Crystal record: Hf4VN4 (I4/m)

The starting structure is a guess, made by putting other elements into a known structure and scaling its cell.

Our DFT code relaxed the cell in r2SCAN, with our DFT code's soft PAW datasets, plane waves to 500 eV, Gaussian smearing of 0.1 eV. That geometry also served for the hybrid HSE06 (our DFT code). A copy was also relaxed with PBEsol (our DFT code) and the machine-learned potential PET-OMat-S.

Computing times, on virtual CPUs of a shared AMD EPYC server
Method | k-points | One run
r2SCAN (our DFT code) | 9×9×9 | 73 s on 1 CPU
r2SCAN (VASP) | 9×9×9 | not given
PBEsol (our DFT code) | 9×9×9 | 56 s on 1 CPU
r2SCAN+SOC (our DFT code) | 9×9×9 | 1.8 min on 2 CPUs
TM (VASP) | 9×9×9 | not given
r2SCAN-L (VASP) | 9×9×9 | not given
HSE06 (our DFT code) | 9×9×9 | 44 s on 16 CPUs
PET-OMat-S | n/a | under 1 s on 1 CPU
PBEsol+DMFT (w2dynamics) | 8×8×8 | not given
One run is the wall time to compute the 9-atom cell from scratch, at fixed geometry with those k-points, plus any analysis of its bands, orbitals and charges, which differs between methods. DMFT's k-points and times are for primitive cells, which can have fewer atoms, and one run covers its bands and all the iterations of its loop.

HSE06 tends to make a metal's bands too wide and its moments too large, so a GGA is often nearer to measurement. The density of states is a broadened average over interpolated bands, and can be 20% or more from the value at the Fermi level itself.

Property | r2SCAN | HSE06 | PBEsol | PET-OMat-S
Formation energy (eV/atom) | −1.605 | n/a | −1.604 | −1.512
Volume per atom (Å³) | 12.14 | n/a | 11.93 | 12.29
Bulk modulus (GPa) | n/a | n/a | 242 | 211
Density of states at E_F (states/eV per atom) | 0.36 | 0.27 | 0.38 | n/a
Shear modulus (GPa) | n/a | n/a | 147 | 110
Debye temperature from elasticity (K) | n/a | n/a | 491 | 430
Highest phonon at Γ (cm⁻¹) | n/a | n/a | 632 | 588

It has no band gap in r2SCAN, and the states at the Fermi level are mainly V d and Hf d. It has none in HSE06 either. Dynamical mean-field theory (PBEsol+DMFT in w2dynamics; U = 5.8 eV and J = 0.64 eV on V d; a static U of 6 eV on N p) describes the paramagnet at 600 K. Such results depend on U and J, and some true Mott insulators stay metals. The paramagnet is a metal whose quasiparticles are damped, so its mass enhancement is rough. It has a mass enhancement of 1.5 and unscreened d moments of up to 0.7 μB.

At 0 K, PBEsol finds no imaginary vibration at the zone centre.

The crystal is tetragonal (I4/m). Its primitive cell in POSCAR format:
Hf4VN4
1.0
-3.4703 3.4703 2.2672
3.4703 -3.4703 2.2672
3.4703 3.4703 -2.2672
N V Hf
4 1 4
Direct
0.0971 0.7029 0.8
0.9029 0.2971 0.2
0.2971 0.0971 0.3942
0.7029 0.9029 0.6058
0 0 0
0.2 0.3971 0.5971
0.8 0.6029 0.4029
0.6029 0.2 0.803
0.3971 0.8 0.197